Relaxed surfaces of AlTi2Zn2 (P4/m)

Miller indices refer to the conventional cell with roughly a = 6.2 Å, c = 3.9 Å. A slab's termination, or an adsorbate's site, needn't be the most stable one. Unless it was free, the lattice is the bulk crystal's, which may come from another functional.

A (121) slab (16 Al, 32 Ti and 32 Zn atoms), relaxed in r2SCAN:
80
Lattice="9.6537 0 0 -4.8305 13.936 0 0 0 21.6108" pbc="T T F"
Zn 4.028 1.315 7.33
Al 1.65 5.5 7.265
Zn 4.072 6.952 7.345
Zn 6.44 8.283 7.33
Al 4.061 12.468 7.265
Zn -3.171 13.92 7.345
Ti 8.83 1.356 7.437
Zn 6.453 2.762 7.376
Zn -0.732 4.124 7.397
Ti 4.073 4.133 7.401
Al 6.427 5.639 7.439
Ti 1.588 8.324 7.437
Zn -0.789 9.73 7.376
Ti -3.169 11.101 7.401
Zn 1.68 11.092 7.397
Al -0.815 12.607 7.439
Ti 1.667 2.765 7.504
Ti -0.772 6.962 7.48
Ti 4.078 9.733 7.504
Ti 1.639 13.93 7.48
Ti 0.029 0.026 9.626
Ti 4.757 2.727 9.629
Zn 2.442 4.204 9.645
Ti 7.223 4.17 9.628
Ti 2.441 6.994 9.626
Ti -2.485 9.695 9.629
Ti -0.019 11.138 9.628
Zn 4.853 11.172 9.645
Al 2.395 1.389 9.726
Al 7.242 1.398 9.718
Zn -0.001 2.789 9.679
Ti 0.057 5.58 9.665
Zn 4.817 5.552 9.662
Zn -2.403 6.942 9.703
Al 0 8.366 9.718
Al 4.806 8.357 9.726
Zn 2.411 9.757 9.679
Zn -2.426 12.52 9.662
Ti 2.469 12.548 9.665
Zn 0.009 13.91 9.703
Ti 3.156 0 11.945
Zn 8.05 0.029 11.949
Zn 3.214 2.791 11.932
Al 0.818 4.191 11.884
Al 5.625 4.182 11.893
Zn -1.627 5.607 11.908
Zn 0.808 6.997 11.949
Ti 5.567 6.968 11.945
Zn 5.625 9.759 11.932
Al -1.617 11.15 11.893
Al 3.23 11.159 11.884
Zn 0.785 12.575 11.908
Zn 0.771 1.377 11.966
Ti 5.644 1.41 11.983
Ti 8.11 2.853 11.982
Ti 3.184 5.555 11.985
Zn 3.183 8.345 11.966
Ti -1.598 8.378 11.983
Ti 0.868 9.821 11.982
Ti -4.058 12.523 11.985
Ti 1.546 2.815 14.107
Ti 6.397 5.586 14.13
Ti 3.958 9.783 14.107
Ti -0.845 12.554 14.13
Ti 8.794 1.447 14.21
Zn 3.945 1.456 14.214
Zn 6.414 2.819 14.235
Ti 4.037 4.225 14.174
Al -0.802 6.909 14.171
Ti 1.552 8.415 14.21
Zn 6.356 8.424 14.214
Zn -0.829 9.787 14.235
Ti -3.205 11.193 14.174
Al 1.61 13.877 14.171
Al 1.563 0.08 14.346
Zn -0.815 4.265 14.281
Zn 1.553 5.596 14.266
Al 3.975 7.048 14.346
Zn 1.597 11.233 14.281
Zn 3.965 12.564 14.266

A (121) slab with H added as an adsorbate (16 Al, 1 H, 32 Ti and 32 Zn atoms, net moment 1.1 μB), relaxed in r2SCAN with the first 40 atoms held:
81
Lattice="9.6537 0 0 4.8232 13.936 0 0 0 21.6108" pbc="T T F"
Al 11.303 5.5 6.015
Al 13.715 12.468 6.015
Zn 4.028 1.315 6.08
Zn 6.453 2.762 6.126
Zn 8.922 4.124 6.147
Zn 4.072 6.952 6.095
Zn 6.44 8.283 6.08
Zn 8.865 9.73 6.126
Zn 11.334 11.092 6.147
Zn 6.483 13.92 6.095
Ti 8.83 1.356 6.187
Ti 4.073 4.133 6.151
Al 6.427 5.639 6.189
Ti 8.881 6.962 6.23
Ti 11.241 8.324 6.187
Ti 6.484 11.101 6.151
Al 8.838 12.607 6.189
Ti 11.293 13.93 6.23
Ti 1.667 2.765 6.254
Ti 4.078 9.733 6.254
Ti 0.029 0.026 8.376
Ti 4.757 2.727 8.379
Zn 9.653 2.789 8.429
Zn 2.442 4.204 8.395
Ti 7.223 4.17 8.378
Zn 4.817 5.552 8.412
Ti 9.711 5.58 8.415
Ti 2.441 6.994 8.376
Ti 7.169 9.695 8.379
Zn 12.065 9.757 8.429
Ti 9.634 11.138 8.378
Zn 4.853 11.172 8.395
Zn 7.228 12.52 8.412
Ti 12.123 12.548 8.415
Al 2.395 1.389 8.476
Al 7.242 1.398 8.468
Zn 7.251 6.942 8.453
Al 4.806 8.357 8.476
Al 9.653 8.366 8.468
Zn 9.663 13.91 8.453
Al 5.637 4.194 10.637
Al 10.473 4.187 10.637
Al 8.039 11.162 10.642
Al 12.876 11.156 10.641
Ti 3.142 0.016 10.721
Zn 8.042 0.022 10.699
Zn 0.768 1.374 10.711
Zn 3.214 2.79 10.666
Ti 8.114 2.85 10.719
Ti 3.18 5.554 10.73
Zn 8.031 5.606 10.658
Ti 5.568 6.969 10.698
Zn 10.461 6.996 10.696
Zn 3.185 8.346 10.719
Ti 8.057 8.385 10.738
Zn 5.615 9.747 10.674
Ti 10.514 9.82 10.732
Ti 5.588 12.519 10.718
Zn 10.435 12.577 10.665
Ti 5.649 1.433 10.759
Ti 1.571 2.805 12.85
Ti 8.776 1.445 12.937
Ti 4.04 4.202 12.89
Ti 6.419 5.594 12.886
Al 8.865 6.903 12.92
Ti 3.983 9.775 12.867
Ti 6.412 11.167 12.896
Ti 8.828 12.538 12.899
Al 11.266 13.861 12.936
Zn 3.995 1.399 12.979
Zn 6.438 2.856 12.966
Zn 8.858 4.245 13.026
Zn 11.206 5.58 13.013
Zn 6.367 8.401 12.97
Ti 11.198 8.41 12.953
Zn 8.809 9.783 12.994
Zn 11.271 11.213 13.041
Zn 13.613 12.553 13.017
Al 1.529 0.053 13.075
Al 3.971 7.033 13.082
H 3.179 2.812 13.899

A (121) slab with H added as an adsorbate (16 Al, 1 H, 32 Ti and 32 Zn atoms, net moment 2.9 μB), relaxed in r2SCAN with the first 40 atoms held:
81
Lattice="9.6537 0 0 4.8232 13.936 0 0 0 21.6108" pbc="T T F"
Al 11.303 5.5 6.015
Al 13.715 12.468 6.015
Zn 4.028 1.315 6.08
Zn 6.453 2.762 6.126
Zn 8.922 4.124 6.147
Zn 4.072 6.952 6.095
Zn 6.44 8.283 6.08
Zn 8.865 9.73 6.126
Zn 11.334 11.092 6.147
Zn 6.483 13.92 6.095
Ti 8.83 1.356 6.187
Ti 4.073 4.133 6.151
Al 6.427 5.639 6.189
Ti 8.881 6.962 6.23
Ti 11.241 8.324 6.187
Ti 6.484 11.101 6.151
Al 8.838 12.607 6.189
Ti 11.293 13.93 6.23
Ti 1.667 2.765 6.254
Ti 4.078 9.733 6.254
Ti 0.029 0.026 8.376
Ti 4.757 2.727 8.379
Zn 9.653 2.789 8.429
Zn 2.442 4.204 8.395
Ti 7.223 4.17 8.378
Zn 4.817 5.552 8.412
Ti 9.711 5.58 8.415
Ti 2.441 6.994 8.376
Ti 7.169 9.695 8.379
Zn 12.065 9.757 8.429
Ti 9.634 11.138 8.378
Zn 4.853 11.172 8.395
Zn 7.228 12.52 8.412
Ti 12.123 12.548 8.415
Al 2.395 1.389 8.476
Al 7.242 1.398 8.468
Zn 7.251 6.942 8.453
Al 4.806 8.357 8.476
Al 9.653 8.366 8.468
Zn 9.663 13.91 8.453
Al 5.63 4.192 10.627
Al 10.48 4.182 10.631
Al 8.034 11.151 10.643
Al 12.879 11.156 10.638
Zn 8.042 0.031 10.699
Zn 0.78 1.38 10.712
Zn 3.218 2.786 10.678
Ti 8.108 2.865 10.746
Ti 3.185 5.555 10.72
Zn 8.029 5.61 10.657
Ti 5.57 6.967 10.699
Zn 10.461 6.997 10.699
Zn 3.185 8.347 10.722
Ti 8.057 8.384 10.74
Zn 5.619 9.75 10.676
Ti 10.517 9.821 10.729
Ti 5.587 12.527 10.735
Zn 10.446 12.572 10.658
Ti 7.979 13.926 10.689
Ti 5.643 1.42 10.753
Zn 3.966 1.414 12.931
Ti 8.808 1.419 12.942
Ti 1.58 2.82 12.865
Ti 4.052 4.216 12.894
Ti 6.418 5.567 12.886
Al 8.857 6.9 12.923
Ti 3.985 9.78 12.864
Ti 6.418 11.174 12.908
Ti 8.836 12.543 12.881
Al 11.274 13.859 12.934
Zn 6.425 2.778 12.988
Zn 8.894 4.259 13.01
Zn 11.229 5.598 13.002
Zn 6.371 8.397 12.966
Ti 11.201 8.411 12.954
Zn 8.811 9.789 12.991
Zn 11.268 11.211 13.041
Zn 13.615 12.55 13.026
Al 1.585 0.078 13.091
Al 3.981 7.037 13.086
H 5.669 4.151 13.96

A (121) slab with H added as an adsorbate (16 Al, 1 H, 32 Ti and 32 Zn atoms, net moment 4.9 μB), relaxed in r2SCAN with the first 40 atoms held:
81
Lattice="9.6537 0 0 4.8232 13.936 0 0 0 21.6108" pbc="T T F"
Al 11.303 5.5 6.015
Al 13.715 12.468 6.015
Zn 4.028 1.315 6.08
Zn 6.453 2.762 6.126
Zn 8.922 4.124 6.147
Zn 4.072 6.952 6.095
Zn 6.44 8.283 6.08
Zn 8.865 9.73 6.126
Zn 11.334 11.092 6.147
Zn 6.483 13.92 6.095
Ti 8.83 1.356 6.187
Ti 4.073 4.133 6.151
Al 6.427 5.639 6.189
Ti 8.881 6.962 6.23
Ti 11.241 8.324 6.187
Ti 6.484 11.101 6.151
Al 8.838 12.607 6.189
Ti 11.293 13.93 6.23
Ti 1.667 2.765 6.254
Ti 4.078 9.733 6.254
Ti 0.029 0.026 8.376
Ti 4.757 2.727 8.379
Zn 9.653 2.789 8.429
Zn 2.442 4.204 8.395
Ti 7.223 4.17 8.378
Zn 4.817 5.552 8.412
Ti 9.711 5.58 8.415
Ti 2.441 6.994 8.376
Ti 7.169 9.695 8.379
Zn 12.065 9.757 8.429
Ti 9.634 11.138 8.378
Zn 4.853 11.172 8.395
Zn 7.228 12.52 8.412
Ti 12.123 12.548 8.415
Al 2.395 1.389 8.476
Al 7.242 1.398 8.468
Zn 7.251 6.942 8.453
Al 4.806 8.357 8.476
Al 9.653 8.366 8.468
Zn 9.663 13.91 8.453
Al 10.469 4.183 10.625
Al 8.032 11.152 10.643
Al 12.876 11.156 10.639
Zn 8.041 0.023 10.7
Zn 0.777 1.382 10.715
Ti 5.648 1.415 10.739
Zn 3.22 2.794 10.682
Ti 8.102 2.85 10.723
Al 5.618 4.195 10.657
Ti 3.16 5.557 10.725
Zn 8.028 5.604 10.66
Ti 5.56 6.978 10.705
Zn 10.458 7.006 10.691
Zn 3.176 8.359 10.699
Ti 8.052 8.375 10.734
Zn 5.62 9.754 10.678
Ti 10.509 9.822 10.723
Ti 5.585 12.527 10.732
Zn 10.443 12.568 10.659
Ti 7.976 13.933 10.696
Zn 3.97 1.423 12.947
Ti 8.772 1.439 12.938
Ti 1.57 2.832 12.853
Ti 4.034 4.216 12.94
Ti 6.429 5.602 12.901
Al 8.865 6.912 12.924
Ti 3.984 9.766 12.862
Ti 6.411 11.179 12.906
Ti 8.833 12.549 12.883
Al 11.261 13.867 12.921
Zn 6.397 2.861 12.994
Zn 8.854 4.259 13.008
Zn 11.205 5.607 12.996
Zn 6.372 8.41 12.954
Ti 11.213 8.404 12.957
Zn 8.811 9.786 12.987
Zn 11.268 11.207 13.037
Zn 13.609 12.554 13.025
Al 1.561 0.087 13.087
Al 3.988 7.031 13.084
H 4.887 5.544 14.036

A (121) slab with OH added as an adsorbate (16 Al, 1 H, 1 O, 32 Ti and 32 Zn atoms, net moment 1 μB), relaxed in r2SCAN with the first 40 atoms held:
82
Lattice="9.6537 0 0 4.8232 13.936 0 0 0 21.6108" pbc="T T F"
Al 11.303 5.5 6.015
Al 13.715 12.468 6.015
Zn 4.028 1.315 6.08
Zn 6.453 2.762 6.126
Zn 8.922 4.124 6.147
Zn 4.072 6.952 6.095
Zn 6.44 8.283 6.08
Zn 8.865 9.73 6.126
Zn 11.334 11.092 6.147
Zn 6.483 13.92 6.095
Ti 8.83 1.356 6.187
Ti 4.073 4.133 6.151
Al 6.427 5.639 6.189
Ti 8.881 6.962 6.23
Ti 11.241 8.324 6.187
Ti 6.484 11.101 6.151
Al 8.838 12.607 6.189
Ti 11.293 13.93 6.23
Ti 1.667 2.765 6.254
Ti 4.078 9.733 6.254
Ti 0.029 0.026 8.376
Ti 4.757 2.727 8.379
Zn 9.653 2.789 8.429
Zn 2.442 4.204 8.395
Ti 7.223 4.17 8.378
Zn 4.817 5.552 8.412
Ti 9.711 5.58 8.415
Ti 2.441 6.994 8.376
Ti 7.169 9.695 8.379
Zn 12.065 9.757 8.429
Ti 9.634 11.138 8.378
Zn 4.853 11.172 8.395
Zn 7.228 12.52 8.412
Ti 12.123 12.548 8.415
Al 2.395 1.389 8.476
Al 7.242 1.398 8.468
Zn 7.251 6.942 8.453
Al 4.806 8.357 8.476
Al 9.653 8.366 8.468
Zn 9.663 13.91 8.453
Al 5.617 4.182 10.64
Al 10.463 4.186 10.638
Al 12.886 11.139 10.639
Ti 3.15 -0.001 10.697
Zn 8.035 0.054 10.661
Zn 0.769 1.377 10.718
Ti 5.641 1.416 10.732
Zn 3.203 2.78 10.675
Ti 8.097 2.858 10.723
Ti 3.171 5.546 10.719
Zn 8.031 5.608 10.66
Ti 5.549 6.957 10.683
Zn 10.46 6.991 10.699
Zn 3.196 8.353 10.728
Ti 8.078 8.397 10.733
Zn 5.63 9.744 10.726
Ti 10.526 9.812 10.71
Al 8.047 11.157 10.651
Ti 5.594 12.506 10.745
Zn 10.442 12.57 10.669
Ti 8.766 1.464 12.936
Ti 1.577 2.819 12.867
Ti 3.995 4.205 12.903
Ti 6.424 5.545 12.89
Al 8.87 6.882 12.938
Zn 6.468 8.252 12.866
Ti 11.189 8.419 12.935
Ti 3.957 9.817 12.944
Ti 8.797 12.565 12.895
Zn 13.538 12.658 12.875
Al 11.225 13.893 12.941
Zn 3.944 1.441 12.976
Zn 6.378 2.811 12.998
Zn 8.862 4.244 13.044
Zn 11.211 5.595 13.019
Zn 8.837 9.828 12.971
Ti 6.461 11.172 12.982
Zn 11.229 11.217 13.025
Al 1.543 0.077 13.078
Al 3.962 7.046 13.059
O 5.247 10.381 14.361
H 5.419 10.001 15.228

A (121) slab with OH added as an adsorbate (16 Al, 1 H, 1 O, 32 Ti and 32 Zn atoms, net moment 2 μB), relaxed in r2SCAN with the first 40 atoms held:
82
Lattice="9.6537 0 0 4.8232 13.936 0 0 0 21.6108" pbc="T T F"
Al 11.303 5.5 6.015
Al 13.715 12.468 6.015
Zn 4.028 1.315 6.08
Zn 6.453 2.762 6.126
Zn 8.922 4.124 6.147
Zn 4.072 6.952 6.095
Zn 6.44 8.283 6.08
Zn 8.865 9.73 6.126
Zn 11.334 11.092 6.147
Zn 6.483 13.92 6.095
Ti 8.83 1.356 6.187
Ti 4.073 4.133 6.151
Al 6.427 5.639 6.189
Ti 8.881 6.962 6.23
Ti 11.241 8.324 6.187
Ti 6.484 11.101 6.151
Al 8.838 12.607 6.189
Ti 11.293 13.93 6.23
Ti 1.667 2.765 6.254
Ti 4.078 9.733 6.254
Ti 0.029 0.026 8.376
Ti 4.757 2.727 8.379
Zn 9.653 2.789 8.429
Zn 2.442 4.204 8.395
Ti 7.223 4.17 8.378
Zn 4.817 5.552 8.412
Ti 9.711 5.58 8.415
Ti 2.441 6.994 8.376
Ti 7.169 9.695 8.379
Zn 12.065 9.757 8.429
Ti 9.634 11.138 8.378
Zn 4.853 11.172 8.395
Zn 7.228 12.52 8.412
Ti 12.123 12.548 8.415
Al 2.395 1.389 8.476
Al 7.242 1.398 8.468
Zn 7.251 6.942 8.453
Al 4.806 8.357 8.476
Al 9.653 8.366 8.468
Zn 9.663 13.91 8.453
Al 10.471 4.183 10.632
Al 8.035 11.146 10.644
Al 12.878 11.158 10.636
Zn 8.049 0.021 10.699
Zn 0.78 1.377 10.716
Ti 5.642 1.405 10.726
Zn 3.214 2.788 10.687
Ti 8.11 2.843 10.711
Al 5.634 4.185 10.672
Zn 8.017 5.598 10.664
Ti 5.545 6.972 10.73
Zn 10.458 6.995 10.688
Zn 3.176 8.371 10.68
Ti 8.055 8.369 10.731
Zn 5.622 9.751 10.672
Ti 10.514 9.816 10.723
Ti 5.591 12.522 10.731
Zn 10.443 12.563 10.661
Ti 7.977 13.926 10.699
Ti 3.184 5.556 10.77
Ti 3.986 9.759 12.845
Ti 1.559 2.811 12.862
Zn 6.434 2.811 12.943
Ti 6.436 5.598 12.934
Al 8.854 6.908 12.931
Zn 6.378 8.424 12.949
Ti 11.207 8.39 12.939
Ti 6.415 11.175 12.906
Ti 8.837 12.556 12.885
Al 11.274 13.864 12.916
Zn 3.948 1.447 12.964
Ti 8.795 1.435 12.952
Ti 4.038 4.177 12.956
Zn 8.831 4.25 13.017
Zn 11.179 5.585 12.992
Zn 8.817 9.79 12.982
Zn 11.267 11.201 13.036
Zn 13.612 12.548 13.024
Al 1.566 0.069 13.089
Al 3.964 7.059 13.12
O 4.778 5.652 14.256
H 4.783 5.651 15.22
